MgCdHg3O5 (P1)

This crystal was modelled from MgCd4O5 (I-4; itself a constructed crystal) by replacing 75% of the Cd by Hg in an ordered pattern.

How was it computed?
We optimised the atoms and lattice with plane-wave r2SCAN in our DFT code. We then ran the hybrid HSE06 (VASP) on the result. For comparison we relaxed it with PBEsol (our DFT code).

Computing times, on virtual CPUs of a shared AMD EPYC server
Method | k-points | One run
r2SCAN (our DFT code) | 5×5×5 | 2 min on 1 CPU
PBEsol (our DFT code) | 5×5×5 | 70 s on 1 CPU
r2SCAN+rVV10 (our DFT code) | 5×5×5 | 70 s on 1 CPU
HSE06 (VASP) | 3×3×3 | not given
One run is the wall time to compute the 10-atom cell from scratch, at fixed geometry with those k-points, plus any analysis of its bands, orbitals and charges, which differs between methods.

Spin-orbit coupling is left out of the properties listed below, though the crystal holds Hg.

Where are the atoms?
Triclinic, P1 (No. 1), with a = 5.311 Å, b = 5.844 Å, c = 6.250 Å, α = 73.4°, β = 66.8°, γ = 63.9°
O (0.760, 0.451, 0.505), (0.329, 0.064, 0.753), (0.611, 0.246, 0.111), (0.148, 0.859, 0.289), (0.948, 0.713, 0.928)
Mg (0.009, 0.981, 0.009)
Cd (0.603, 0.599, 0.190)
Hg (0.765, 0.889, 0.566), (0.371, 0.444, 0.789), (0.207, 0.254, 0.359)

What is known of its stability?
At 0 K, r2SCAN finds no imaginary vibration at the zone centre.

What does the calculation predict?
Method | Band gap (eV) | Formation energy (eV/atom) | Volume per atom (Å³) | Bulk modulus (GPa)
r2SCAN | 0.97 | −0.942 | 15.86 | n/a
HSE06 | 1.76 | n/a | n/a | n/a
PBEsol | 0.58 | −0.860 | 15.64 | 81

In r2SCAN the gap is indirect; the valence edge is mainly O p. In VASP, PBEsol gives a band gap of 0.39 eV (while in our DFT code it gives 0.58 eV). The hybrid HSE06 in our DFT code has no result, as its relaxation didn't settle in 14 steps. The machine-learned potential MACE-MPA-0 has no result, as it relaxes the crystal to another structure.